Relaxed crystal structures

Sr2Rh (Pnma), relaxed in r2SCAN:
{"group": "Pnma", "cell": {"a": 7.923, "b": 4.821, "c": 9.445}, "sites": [["Rh", "4c", 0.2508, 0.25, 0.1113], ["Sr", "4c", 0.5221, 0.25, 0.6682], ["Sr", "4c", 0.6497, 0.25, 0.0721]]}

Ti2Rh (I4/mcm), relaxed in r2SCAN:
{"group": "I4/mcm", "cell": {"a": 6.071, "c": 5.402}, "sites": [["Rh", "4a", 0, 0, 0.25], ["Ti", "8h", 0.1632, 0.6632, 0]]}

Ru2Rh (P63/mmc), relaxed in r2SCAN:
{"group": "P6_3/mmc", "cell": {"a": 2.705, "c": 12.851}, "sites": [["Rh", "2c", "1/3", "2/3", 0.25], ["Ru", "4f", "1/3", "2/3", 0.5806]]}
